Relaxed structures from a DFT study of the reaction Si-H* + ZrCp(NMe2)3 → Si-Zr(C5H5)(NMe2)2* + HNMe2 (ligand exchange on a hydrogen-ended surface) on Si(100)-(2×1), with one H on each dimer atom

They can include metastable forms and reference structures, such as a clean host or a free molecule. Learned potentials proposed many of the starting structures, and made any amorphous part.

A slab (C11H47N3Si56Zr), relaxed in r2SCAN+rVV10 with the first 32 atoms held:
118
Lattice="10.8715 0 0 0 10.8715 0 0 0 30" pbc="T T F"
H 0.806 0.806 6.005
H 6.239 0.804 6
H 1.912 1.912 6.005
H 7.35 1.914 6
H 3.524 3.524 6.005
H 8.957 3.522 6
H 4.63 4.63 6.005
H 10.068 4.632 6
H 0.804 6.239 6
H 6.242 6.242 6.005
H 7.348 7.348 6.005
H 1.914 7.35 6
H 3.522 8.957 6
H 8.959 8.959 6.005
H 4.632 10.068 6
H 10.066 10.066 6.005
Si 0 0 6.928
Si 5.436 0 6.928
Si 2.718 2.718 6.928
Si 8.154 2.718 6.928
Si 0 5.436 6.928
Si 5.436 5.436 6.928
Si 2.718 8.154 6.928
Si 8.154 8.154 6.928
Si 4.077 1.359 8.287
Si 9.513 1.359 8.287
Si 1.359 4.077 8.287
Si 6.795 4.077 8.287
Si 4.077 6.795 8.287
Si 9.513 6.795 8.287
Si 1.359 9.513 8.287
Si 6.795 9.513 8.287
Si 8.131 0.022 9.645
Si 5.463 2.692 9.641
Si 10.848 2.742 9.644
Si 8.177 5.411 9.643
Si 2.694 5.459 9.643
Si 0.021 8.133 9.643
Si 5.413 8.177 9.644
Si 2.74 10.849 9.643
Si 1.357 1.358 10.918
Si 4.08 4.073 10.91
Si 6.797 6.794 10.915
Si 9.513 9.514 10.923
Si 6.796 1.359 11.087
Si 9.51 4.075 11.086
Si 1.355 6.797 11.081
Si 4.077 9.515 11.083
Si 10.868 0.006 12.241
Si 2.724 2.715 12.225
Si 5.437 5.431 12.224
Si 8.155 8.149 12.236
Si 5.435 0.001 12.487
Si 8.155 2.715 12.493
Si 10.867 5.439 12.481
Si 2.712 8.16 12.479
Si 9.587 1.282 13.745
Si 3.998 1.434 13.73
Si 1.438 4.001 13.704
Si 6.717 4.155 13.726
Si 4.147 6.716 13.703
Si 9.436 6.871 13.735
Si 6.873 9.435 13.724
Si 1.281 9.594 13.729
Si 0.519 2.224 14.939
Si 4.916 3.238 14.934
Si 3.215 4.937 14.929
Si 5.931 7.639 14.924
Si 2.21 0.509 14.955
Si 7.641 5.942 14.95
Si 10.368 8.662 14.951
Si 8.656 10.356 14.957
H 0.18 2.654 16.325
H 5.276 2.882 16.337
H 2.837 5.316 16.323
H 8.006 5.56 16.347
H 5.513 8.004 16.307
H 10.763 8.288 16.342
H 2.586 0.134 16.351
H 8.245 10.702 16.352
H 8.528 2.173 16.585
H 5.569 0.466 16.98
H 10.235 0.567 17.501
H 7.458 8.632 17.545
C 8.239 2.377 17.631
H 7.189 2.664 17.634
C 5.345 0.332 18.029
H 8.833 3.246 17.953
H 8.924 7.736 17.952
H 5.131 8.995 18.222
C 7.964 8.097 18.354
C 9.882 0.884 18.497
N 8.472 1.238 18.484
H 7.359 7.205 18.591
C 5.119 9.972 18.68
H 10.505 1.738 18.803
H 5.358 2.42 18.821
C 5.243 1.361 18.999
H 10.076 0.06 19.189
N 8.162 8.954 19.5
Zr 7.326 10.85 19.658
H 9.944 8 20.117
C 4.883 10.239 20.051
C 4.949 0.765 20.244
C 8.955 8.284 20.51
H 4.68 9.497 20.81
H 8.475 7.357 20.862
H 9.096 2.224 21.064
H 4.819 1.285 21.182
H 9.112 8.935 21.372
N 7.913 0.565 21.539
C 8.663 1.735 21.938
H 6.763 9.879 22.362
H 8.029 2.47 22.46
H 9.48 1.47 22.625
C 7.327 10.763 22.677
H 6.641 0.544 23.24
H 8.099 10.416 23.38

A slab (C11H47N3Si56Zr), relaxed in r2SCAN+rVV10 with the first 32 atoms held:
118
Lattice="10.8715 0 0 0 10.8715 0 0 0 30" pbc="T T F"
H 0.806 0.806 6.005
H 6.239 0.804 6
H 1.912 1.912 6.005
H 7.35 1.914 6
H 3.524 3.524 6.005
H 8.957 3.522 6
H 4.63 4.63 6.005
H 10.068 4.632 6
H 0.804 6.239 6
H 6.242 6.242 6.005
H 7.348 7.348 6.005
H 1.914 7.35 6
H 3.522 8.957 6
H 8.959 8.959 6.005
H 4.632 10.068 6
H 10.066 10.066 6.005
Si 0 0 6.928
Si 5.436 0 6.928
Si 2.718 2.718 6.928
Si 8.154 2.718 6.928
Si 0 5.436 6.928
Si 5.436 5.436 6.928
Si 2.718 8.154 6.928
Si 8.154 8.154 6.928
Si 4.077 1.359 8.287
Si 9.513 1.359 8.287
Si 1.359 4.077 8.287
Si 6.795 4.077 8.287
Si 4.077 6.795 8.287
Si 9.513 6.795 8.287
Si 1.359 9.513 8.287
Si 6.795 9.513 8.287
Si 8.131 0.025 9.645
Si 5.464 2.691 9.64
Si 10.847 2.741 9.645
Si 8.178 5.411 9.644
Si 2.695 5.459 9.643
Si 0.019 8.134 9.643
Si 5.413 8.176 9.643
Si 2.74 10.849 9.643
Si 1.356 1.357 10.919
Si 4.083 4.073 10.908
Si 6.796 6.793 10.917
Si 9.512 9.517 10.923
Si 6.801 1.363 11.088
Si 9.509 4.073 11.088
Si 1.353 6.795 11.078
Si 4.079 9.515 11.082
Si 10.87 0.004 12.245
Si 2.725 2.717 12.222
Si 5.441 5.425 12.227
Si 8.149 8.157 12.233
Si 5.441 0.003 12.482
Si 8.157 2.719 12.504
Si 10.866 5.437 12.481
Si 2.712 8.155 12.473
Si 4.006 1.437 13.718
Si 1.442 4.003 13.705
Si 6.718 4.157 13.744
Si 4.145 6.712 13.695
Si 9.431 6.873 13.723
Si 6.868 9.44 13.728
Si 1.287 9.586 13.727
Si 9.592 1.282 13.753
Si 2.229 0.5 14.942
Si 0.541 2.213 14.934
Si 4.916 3.229 14.946
Si 3.22 4.936 14.932
Si 7.631 5.97 14.947
Si 5.912 7.65 14.921
Si 10.369 8.654 14.943
Si 8.661 10.351 14.957
H 2.608 0.131 16.339
H 0.23 2.622 16.333
H 5.265 2.846 16.346
H 2.839 5.324 16.323
H 5.478 7.996 16.303
H 10.75 8.267 16.335
H 8.004 5.648 16.355
H 8.297 10.697 16.365
H 7.645 3.172 16.646
H 5.978 10.427 16.79
H 8.954 2.044 16.998
H 10.624 0.418 17.388
C 8.405 2.899 17.396
H 9.107 3.747 17.464
H 7.468 8.469 17.657
H 5.742 0.92 17.896
C 5.855 10.707 17.85
H 4.917 10.247 18.195
C 10.533 0.301 18.458
H 6.244 3.994 18.475
C 7.115 8.836 18.637
N 7.8 2.582 18.668
H 9.963 9.035 18.656
N 6.978 10.275 18.664
H 6.151 8.343 18.83
C 10.183 9.98 19.13
H 0.142 2.334 19.228
C 7.042 3.704 19.177
H 7.676 4.594 19.32
C 10.743 1.307 19.427
H 7.819 8.492 19.396
Zr 8.218 0.778 19.585
H 6.577 3.453 20.131
C 10.184 10.242 20.517
C 10.524 0.731 20.702
H 5.804 10.385 21.216
H 9.953 9.536 21.302
N 7.252 1.013 21.381
H 10.614 1.237 21.652
H 8.536 2.608 21.875
C 6.179 0.227 21.951
H 5.342 0.867 22.267
C 7.759 1.983 22.328
H 6.962 2.66 22.67
H 6.51 10.539 22.84
H 8.19 1.508 23.224

A slab (C11H47N3Si56Zr), relaxed in r2SCAN+rVV10 with the first 32 atoms held:
118
Lattice="10.8715 0 0 0 10.8715 0 0 0 30" pbc="T T F"
H 0.806 0.806 6.005
H 6.239 0.804 6
H 1.912 1.912 6.005
H 7.35 1.914 6
H 3.524 3.524 6.005
H 8.957 3.522 6
H 4.63 4.63 6.005
H 10.068 4.632 6
H 0.804 6.239 6
H 6.242 6.242 6.005
H 7.348 7.348 6.005
H 1.914 7.35 6
H 3.522 8.957 6
H 8.959 8.959 6.005
H 4.632 10.068 6
H 10.066 10.066 6.005
Si 0 0 6.928
Si 5.436 0 6.928
Si 2.718 2.718 6.928
Si 8.154 2.718 6.928
Si 0 5.436 6.928
Si 5.436 5.436 6.928
Si 2.718 8.154 6.928
Si 8.154 8.154 6.928
Si 4.077 1.359 8.287
Si 9.513 1.359 8.287
Si 1.359 4.077 8.287
Si 6.795 4.077 8.287
Si 4.077 6.795 8.287
Si 9.513 6.795 8.287
Si 1.359 9.513 8.287
Si 6.795 9.513 8.287
Si 8.132 0.023 9.645
Si 5.462 2.693 9.642
Si 10.848 2.74 9.644
Si 8.177 5.411 9.642
Si 2.694 5.46 9.643
Si 0.021 8.133 9.643
Si 5.411 8.177 9.643
Si 2.74 10.849 9.643
Si 1.357 1.357 10.919
Si 4.079 4.075 10.911
Si 6.794 6.794 10.913
Si 9.514 9.515 10.923
Si 6.798 1.36 11.086
Si 9.51 4.073 11.084
Si 1.356 6.798 11.082
Si 4.078 9.516 11.083
Si 0.001 0.002 12.245
Si 2.721 2.718 12.226
Si 5.438 5.43 12.227
Si 8.149 8.153 12.23
Si 5.438 0.002 12.485
Si 8.155 2.716 12.495
Si 10.867 5.436 12.478
Si 2.714 8.16 12.481
Si 9.589 1.281 13.743
Si 4.003 1.44 13.722
Si 1.435 4.002 13.711
Si 6.716 4.154 13.732
Si 4.149 6.717 13.705
Si 9.431 6.868 13.718
Si 6.875 9.441 13.726
Si 1.286 9.59 13.739
Si 2.222 0.514 14.95
Si 0.517 2.221 14.944
Si 4.916 3.235 14.942
Si 3.217 4.937 14.931
Si 7.642 5.948 14.946
Si 5.933 7.646 14.923
Si 10.358 8.652 14.939
Si 8.662 10.355 14.957
H 2.626 0.146 16.34
H 0.154 2.641 16.33
H 5.267 2.873 16.345
H 2.837 5.32 16.325
H 8.015 5.581 16.347
H 5.514 8.014 16.307
H 10.711 8.254 16.334
H 8.3 10.68 16.37
H 5.969 0.189 16.617
H 0.143 0.033 17.085
H 7.61 2.019 17.181
C 5.858 0.032 17.706
H 5.59 9.86 17.861
H 5.007 0.658 18.021
H 9.898 1.074 17.971
C 10.724 0.367 18.097
H 6.753 7.869 18.103
C 7.351 1.792 18.231
H 0.985 8.855 18.16
N 7.061 0.382 18.422
H 0.709 0.927 18.505
H 6.479 2.414 18.485
H 8.18 2.117 18.865
H 9.221 7.177 18.855
N 10.352 10.123 18.936
C 7.173 8.004 19.089
C 0.601 9.232 19.12
C 8.473 7.63 19.488
H 1.439 9.749 19.613
Zr 8.406 10.205 19.637
H 0.328 8.376 19.737
C 6.523 8.591 20.203
H 5.519 8.989 20.215
C 8.634 7.989 20.847
N 8.672 0.72 21.142
H 6.597 1.035 21.234
H 10.751 0.627 21.342
C 7.425 8.579 21.291
H 9.523 7.851 21.444
C 7.506 1.283 21.79
H 7.569 2.38 21.845
C 9.884 1.04 21.86
H 10.021 2.129 21.944
H 7.233 8.962 22.282
H 7.383 0.913 22.821
H 9.876 0.64 22.887

A slab (C11H47N3Si56Zr), relaxed in r2SCAN+rVV10 with the first 32 atoms held:
118
Lattice="10.8715 0 0 0 10.8715 0 0 0 30" pbc="T T F"
H 0.806 0.806 6.006
H 6.239 0.804 6
H 1.912 1.912 6.006
H 7.35 1.914 6
H 3.524 3.524 6.006
H 8.957 3.522 6
H 4.63 4.63 6.006
H 10.068 4.632 6
H 0.804 6.239 6
H 6.242 6.242 6.006
H 7.348 7.348 6.006
H 1.914 7.35 6
H 3.522 8.957 6
H 8.959 8.959 6.006
H 4.632 10.068 6
H 10.066 10.066 6.006
Si 0 0 6.928
Si 5.436 0 6.928
Si 2.718 2.718 6.928
Si 8.154 2.718 6.928
Si 0 5.436 6.928
Si 5.436 5.436 6.928
Si 2.718 8.154 6.928
Si 8.154 8.154 6.928
Si 4.077 1.359 8.287
Si 9.513 1.359 8.287
Si 1.359 4.077 8.287
Si 6.795 4.077 8.287
Si 4.077 6.795 8.287
Si 9.513 6.795 8.287
Si 1.359 9.513 8.287
Si 6.795 9.513 8.287
Si 8.129 0.024 9.644
Si 5.459 2.695 9.644
Si 10.85 2.74 9.644
Si 8.178 5.41 9.642
Si 2.696 5.458 9.645
Si 0.025 8.132 9.643
Si 5.411 8.179 9.643
Si 2.74 10.85 9.645
Si 1.36 1.36 10.923
Si 4.077 4.075 10.92
Si 6.794 6.794 10.911
Si 9.514 9.515 10.916
Si 6.792 1.358 11.087
Si 9.512 4.073 11.083
Si 1.362 6.797 11.083
Si 4.076 9.516 11.085
Si 10.867 0.005 12.238
Si 2.723 2.714 12.241
Si 5.435 5.44 12.231
Si 8.154 8.15 12.222
Si 5.432 0.002 12.492
Si 8.153 2.714 12.487
Si 0.003 5.434 12.477
Si 2.719 8.158 12.487
Si 9.581 1.28 13.739
Si 3.999 1.434 13.749
Si 1.435 4.003 13.721
Si 6.718 4.155 13.718
Si 4.157 6.725 13.727
Si 9.439 6.867 13.711
Si 6.876 9.433 13.712
Si 1.281 9.594 13.725
Si 0.5 2.223 14.947
Si 4.928 3.242 14.945
Si 3.221 4.938 14.941
Si 7.655 5.938 14.935
Si 5.96 7.644 14.934
Si 10.362 8.653 14.931
Si 8.652 10.35 14.948
Si 2.194 0.512 14.957
H 0.137 2.618 16.34
H 5.317 2.909 16.346
H 2.844 5.314 16.337
H 8.033 5.562 16.332
H 5.619 8.026 16.334
H 10.756 8.248 16.314
H 8.246 10.674 16.348
H 2.539 0.131 16.358
H 5.253 10.822 16.435
H 10.42 0.138 17.268
H 6.362 0.904 17.428
C 5.449 0.304 17.464
H 4.03 8.96 17.467
H 8.698 1.912 17.588
H 4.618 0.975 17.734
H 9.117 7.659 18.072
C 10.248 10.703 18.316
H 6.534 7.022 18.367
H 10.45 9.635 18.378
N 5.574 10.076 18.394
C 4.344 9.322 18.459
C 8.681 1.577 18.639
N 8.909 0.144 18.746
H 3.517 9.94 18.842
H 0.129 0.365 18.918
C 8.548 7.73 18.989
H 7.715 1.857 19.069
C 7.188 7.386 19.146
H 4.446 8.457 19.117
H 9.457 2.145 19.173
Zr 7.305 9.935 19.523
C 9.032 8.184 20.241
H 10.034 8.529 20.449
C 6.825 7.64 20.488
H 4.699 0.416 20.744
H 5.849 7.491 20.926
N 6.76 0.299 21.085
C 7.968 8.13 21.168
C 5.435 0.699 21.498
H 5.374 1.789 21.64
H 8.759 0.387 21.726
C 7.76 0.688 22.055
H 7.777 1.779 22.198
H 8.013 8.418 22.207
H 5.141 0.237 22.455
H 7.58 0.235 23.044

A slab (C9H40N2Si56Zr), relaxed in r2SCAN+rVV10 with the first 32 atoms held:
108
Lattice="10.8715 0 0 0 10.8715 0 0 0 30" pbc="T T F"
H 0.806 0.806 6.005
H 6.239 0.804 6
H 1.912 1.912 6.005
H 7.35 1.914 6
H 3.524 3.524 6.005
H 8.957 3.522 6
H 4.63 4.63 6.005
H 10.068 4.632 6
H 0.804 6.239 6
H 6.242 6.242 6.005
H 7.348 7.348 6.005
H 1.914 7.35 6
H 3.522 8.957 6
H 8.959 8.959 6.005
H 4.632 10.068 6
H 10.066 10.066 6.005
Si 0 0 6.928
Si 5.436 0 6.928
Si 2.718 2.718 6.928
Si 8.154 2.718 6.928
Si 0 5.436 6.928
Si 5.436 5.436 6.928
Si 2.718 8.154 6.928
Si 8.154 8.154 6.928
Si 4.077 1.359 8.287
Si 9.513 1.359 8.287
Si 1.359 4.077 8.287
Si 6.795 4.077 8.287
Si 4.077 6.795 8.287
Si 9.513 6.795 8.287
Si 1.359 9.513 8.287
Si 6.795 9.513 8.287
Si 8.132 0.025 9.644
Si 5.465 2.689 9.64
Si 10.848 2.74 9.644
Si 8.177 5.412 9.647
Si 2.694 5.46 9.64
Si 0.018 8.135 9.642
Si 5.411 8.178 9.642
Si 2.743 10.849 9.646
Si 1.353 1.354 10.921
Si 4.08 4.072 10.904
Si 6.796 6.801 10.917
Si 9.512 9.518 10.922
Si 6.801 1.361 11.089
Si 9.508 4.068 11.089
Si 1.353 6.796 11.074
Si 4.084 9.517 11.088
Si 10.864 0.003 12.248
Si 2.719 2.72 12.219
Si 5.439 5.427 12.218
Si 8.139 8.174 12.236
Si 8.167 2.7 12.507
Si 10.863 5.44 12.475
Si 2.706 8.159 12.469
Si 5.457 10.868 12.494
Si 4.006 1.436 13.706
Si 1.43 4.001 13.706
Si 6.723 4.153 13.725
Si 4.142 6.716 13.684
Si 9.431 6.887 13.705
Si 1.273 9.579 13.73
Si 9.569 1.235 13.77
Si 6.912 9.471 13.767
Si 2.223 0.504 14.923
Si 0.518 2.202 14.92
Si 4.908 3.243 14.917
Si 3.21 4.944 14.92
Si 7.633 5.972 14.916
Si 5.921 7.651 14.892
Si 10.328 8.678 14.937
Si 8.624 10.399 15.137
H 2.623 0.152 16.322
H 0.211 2.578 16.331
H 5.26 2.887 16.325
H 2.843 5.322 16.319
H 7.988 5.662 16.335
H 5.494 7.935 16.293
H 10.759 8.177 16.279
H 7.664 2.411 16.643
H 8.98 3.57 16.654
H 5.555 10.22 16.692
C 8.346 2.959 17.312
H 0.206 0.352 17.725
H 0.86 9.585 17.693
C 5.987 10.366 17.67
Zr 8.437 0.149 17.889
H 7.734 3.64 17.924
H 5.666 1.669 18.021
N 9.141 2.049 18.106
H 6.695 8.328 18.222
C 0.285 10.292 18.303
C 6.03 0.718 18.381
H 10.744 3.367 18.465
C 6.568 9.367 18.489
N 9.839 9.758 18.631
H 10.525 7.778 18.734
C 10.032 2.732 19.01
H 0.866 10.516 19.208
C 9.947 8.499 19.328
H 8.963 8.071 19.51
C 6.656 0.485 19.624
H 10.603 2.013 19.6
H 9.479 3.382 19.705
C 6.988 9.98 19.688
H 10.464 8.616 20.291
H 6.849 1.224 20.387
H 7.482 9.493 20.515

A slab (C9H40N2Si56Zr), relaxed in r2SCAN+rVV10 with the first 32 atoms held:
108
Lattice="10.8715 0 0 0 10.8715 0 0 0 30" pbc="T T F"
H 0.806 0.806 6.005
H 6.239 0.804 6
H 1.912 1.912 6.005
H 7.35 1.914 6
H 3.524 3.524 6.005
H 8.957 3.522 6
H 4.63 4.63 6.005
H 10.068 4.632 6
H 0.804 6.239 6
H 6.242 6.242 6.005
H 7.348 7.348 6.005
H 1.914 7.35 6
H 3.522 8.957 6
H 8.959 8.959 6.005
H 4.632 10.068 6
H 10.066 10.066 6.005
Si 0 0 6.928
Si 5.436 0 6.928
Si 2.718 2.718 6.928
Si 8.154 2.718 6.928
Si 0 5.436 6.928
Si 5.436 5.436 6.928
Si 2.718 8.154 6.928
Si 8.154 8.154 6.928
Si 4.077 1.359 8.287
Si 9.513 1.359 8.287
Si 1.359 4.077 8.287
Si 6.795 4.077 8.287
Si 4.077 6.795 8.287
Si 9.513 6.795 8.287
Si 1.359 9.513 8.287
Si 6.795 9.513 8.287
Si 8.127 0.023 9.642
Si 5.463 2.69 9.641
Si 10.849 2.744 9.642
Si 8.177 5.412 9.648
Si 2.695 5.456 9.641
Si 0.019 8.133 9.641
Si 5.414 8.178 9.643
Si 2.743 10.848 9.648
Si 1.354 1.36 10.917
Si 4.08 4.072 10.91
Si 6.799 6.802 10.921
Si 9.504 9.512 10.916
Si 6.795 1.356 11.089
Si 9.511 4.072 11.089
Si 1.356 6.794 11.074
Si 4.088 9.516 11.089
Si 10.846 0.015 12.225
Si 2.726 2.713 12.227
Si 5.435 5.436 12.221
Si 8.149 8.165 12.248
Si 8.161 2.702 12.493
Si 10.869 5.444 12.48
Si 2.714 8.154 12.468
Si 5.456 10.861 12.505
Si 4.007 1.428 13.729
Si 1.437 4.003 13.705
Si 6.721 4.151 13.708
Si 4.147 6.718 13.709
Si 9.444 6.887 13.731
Si 1.264 9.588 13.682
Si 9.552 1.24 13.76
Si 6.92 9.463 13.772
Si 2.184 0.499 14.9
Si 0.504 2.204 14.894
Si 4.928 3.237 14.927
Si 3.221 4.93 14.931
Si 7.644 5.943 14.926
Si 5.943 7.643 14.915
Si 10.351 8.707 14.929
Si 8.625 10.41 15.145
H 2.476 0.106 16.313
H 0.222 2.57 16.31
H 5.333 2.882 16.319
H 2.847 5.304 16.331
H 7.995 5.574 16.335
H 5.547 7.955 16.325
H 10.852 8.264 16.268
H 4.547 0.556 16.783
H 5.737 10.147 16.866
H 9.425 3.459 17.127
H 7.813 2.744 17.169
H 8.834 7.925 17.342
C 5.219 0.035 17.474
C 8.708 2.94 17.772
Zr 8.03 0.159 17.854
N 6.165 0.95 18.071
C 8.664 8.573 18.188
H 4.605 10.376 18.219
N 9.275 1.701 18.303
H 4.795 2.504 18.451
H 0.313 2.553 18.512
H 6.481 8.335 18.544
H 8.42 3.628 18.579
H 10.689 9.397 18.604
C 7.424 8.772 18.84
C 9.644 9.329 18.872
C 5.548 1.894 18.968
C 10.457 1.97 19.09
H 0.069 1.043 19.395
H 6.298 2.567 19.388
H 5.037 1.384 19.8
C 7.629 9.661 19.916
C 9.004 10.006 19.935
H 10.215 2.554 19.99
H 6.873 10.022 20.597
H 9.472 10.672 20.642

A slab (C9H40N2Si56Zr), relaxed in r2SCAN+rVV10 with the first 32 atoms held:
108
Lattice="10.8715 0 0 0 10.8715 0 0 0 30" pbc="T T F"
H 0.806 0.806 6.005
H 6.239 0.804 6
H 1.912 1.912 6.005
H 7.35 1.914 6
H 3.524 3.524 6.005
H 8.957 3.522 6
H 4.63 4.63 6.005
H 10.068 4.632 6
H 0.804 6.239 6
H 6.242 6.242 6.005
H 7.348 7.348 6.005
H 1.914 7.35 6
H 3.522 8.957 6
H 8.959 8.959 6.005
H 4.632 10.068 6
H 10.066 10.066 6.005
Si 0 0 6.928
Si 5.436 0 6.928
Si 2.718 2.718 6.928
Si 8.154 2.718 6.928
Si 0 5.436 6.928
Si 5.436 5.436 6.928
Si 2.718 8.154 6.928
Si 8.154 8.154 6.928
Si 4.077 1.359 8.287
Si 9.513 1.359 8.287
Si 1.359 4.077 8.287
Si 6.795 4.077 8.287
Si 4.077 6.795 8.287
Si 9.513 6.795 8.287
Si 1.359 9.513 8.287
Si 6.795 9.513 8.287
Si 8.13 0.028 9.643
Si 5.463 2.691 9.643
Si 10.846 2.739 9.641
Si 8.175 5.412 9.649
Si 2.696 5.458 9.64
Si 0.018 8.133 9.641
Si 5.411 8.177 9.641
Si 2.746 10.848 9.647
Si 1.353 1.355 10.915
Si 4.079 4.073 10.912
Si 6.793 6.803 10.92
Si 9.51 9.518 10.916
Si 6.799 1.362 11.092
Si 9.505 4.061 11.088
Si 1.355 6.794 11.073
Si 4.092 9.518 11.089
Si 10.867 0.001 12.237
Si 2.711 2.719 12.222
Si 5.44 5.429 12.227
Si 8.134 8.185 12.234
Si 8.164 2.697 12.515
Si 10.863 5.431 12.465
Si 2.715 8.157 12.464
Si 5.462 10.869 12.504
Si 4 1.435 13.706
Si 1.422 4 13.713
Si 6.718 4.153 13.739
Si 4.145 6.723 13.694
Si 9.427 6.88 13.677
Si 1.28 9.578 13.713
Si 9.574 1.221 13.765
Si 6.925 9.482 13.786
Si 2.218 0.498 14.923
Si 0.513 2.194 14.923
Si 4.889 3.242 14.922
Si 3.203 4.949 14.92
Si 7.636 5.987 14.91
Si 5.925 7.666 14.902
Si 10.348 8.65 14.905
Si 8.667 10.377 15.159
H 8.718 3.34 16.116
H 10.803 8.121 16.228
H 2.601 0.133 16.325
H 0.182 2.547 16.339
H 5.203 2.863 16.33
H 2.834 5.324 16.321
H 8.026 5.7 16.325
H 5.522 7.957 16.309
H 7.529 2.064 16.379
C 8.078 2.885 16.885
H 7.318 3.618 17.185
H 0.474 9.873 17.484
H 4.962 9.763 17.827
Zr 8.462 0.418 17.866
N 8.839 2.387 18.008
H 10.266 3.933 18.071
H 6.551 9.058 18.098
H 4.638 1.316 18.224
H 9.323 8.266 18.214
N 6.47 0.28 18.316
C 10.662 10.048 18.3
C 5.868 9.841 18.442
H 6.031 2.296 18.713
C 9.536 3.427 18.718
C 9.593 9.198 18.691
C 5.574 1.31 18.798
H 0.488 1.118 19.104
H 8.834 4.192 19.077
C 10.676 0.285 19.165
H 5.585 9.621 19.484
H 10.062 3.015 19.578
C 8.953 9.787 19.804
H 5.31 1.145 19.854
C 9.609 0.14 20.085
H 8.1 9.39 20.332
H 9.341 0.834 20.868

A slab (C9H40N2Si56Zr), relaxed in r2SCAN+rVV10 with the first 32 atoms held:
108
Lattice="10.8715 0 0 0 10.8715 0 0 0 30" pbc="T T F"
H 0.806 0.806 6.006
H 6.239 0.804 6
H 1.912 1.912 6.006
H 7.35 1.914 6
H 3.524 3.524 6.006
H 8.957 3.522 6
H 4.63 4.63 6.006
H 10.068 4.632 6
H 0.804 6.239 6
H 6.242 6.242 6.006
H 7.348 7.348 6.006
H 1.914 7.35 6
H 3.522 8.957 6
H 8.959 8.959 6.006
H 4.632 10.068 6
H 10.066 10.066 6.006
Si 0 0 6.928
Si 5.436 0 6.928
Si 2.718 2.718 6.928
Si 8.154 2.718 6.928
Si 0 5.436 6.928
Si 5.436 5.436 6.928
Si 2.718 8.154 6.928
Si 8.154 8.154 6.928
Si 4.077 1.359 8.287
Si 9.513 1.359 8.287
Si 1.359 4.077 8.287
Si 6.795 4.077 8.287
Si 4.077 6.795 8.287
Si 9.513 6.795 8.287
Si 1.359 9.513 8.287
Si 6.795 9.513 8.287
Si 8.129 0.022 9.644
Si 5.465 2.689 9.641
Si 10.848 2.743 9.643
Si 8.176 5.411 9.647
Si 2.694 5.46 9.641
Si 0.019 8.136 9.642
Si 5.414 8.177 9.645
Si 2.742 10.849 9.647
Si 1.352 1.359 10.917
Si 4.082 4.074 10.904
Si 6.8 6.801 10.922
Si 9.508 9.514 10.923
Si 6.794 1.353 11.09
Si 9.509 4.07 11.089
Si 1.358 6.801 11.075
Si 4.086 9.517 11.089
Si 10.852 0.015 12.237
Si 2.727 2.715 12.218
Si 5.434 5.435 12.22
Si 8.151 8.162 12.249
Si 8.158 2.698 12.496
Si 10.866 5.448 12.47
Si 2.714 8.162 12.475
Si 5.454 10.859 12.506
Si 4.001 1.431 13.723
Si 1.438 4.012 13.685
Si 6.718 4.149 13.708
Si 4.153 6.724 13.707
Si 9.447 6.882 13.731
Si 1.267 9.595 13.705
Si 9.555 1.242 13.768
Si 6.918 9.458 13.771
Si 2.184 0.521 14.916
Si 0.504 2.232 14.894
Si 4.91 3.245 14.916
Si 3.211 4.943 14.92
Si 7.65 5.932 14.924
Si 5.952 7.637 14.92
Si 10.347 8.699 14.937
Si 8.624 10.402 15.139
H 2.497 0.168 16.334
H 0.222 2.657 16.296
H 5.264 2.89 16.325
H 2.833 5.31 16.32
H 8.003 5.533 16.324
H 5.576 7.943 16.331
H 10.852 8.27 16.277
H 5.67 0.484 16.69
H 8.817 2.597 16.692
H 4.551 10.004 16.715
C 5.162 10.648 17.362
C 8.662 2.169 17.67
H 9.48 7.311 17.697
H 7.836 7.949 17.724
Zr 8.01 10.589 17.894
H 4.482 0.356 18.005
H 6.484 2.49 18.001
N 6.116 9.867 18.119
H 10.695 1.464 18.244
C 8.766 7.878 18.305
C 7.432 2.127 18.37
C 9.654 1.592 18.5
H 4.853 8.223 18.488
N 9.287 9.2 18.637
H 0.406 8.548 18.729
C 5.479 8.947 19.028
H 8.545 7.293 19.209
C 10.547 9.104 19.332
H 0.086 10.092 19.53
C 7.654 1.507 19.618
H 6.225 8.391 19.598
C 9.03 1.175 19.696
H 4.828 9.474 19.741
H 10.439 8.57 20.287
H 6.908 1.314 20.374
H 9.509 0.686 20.53
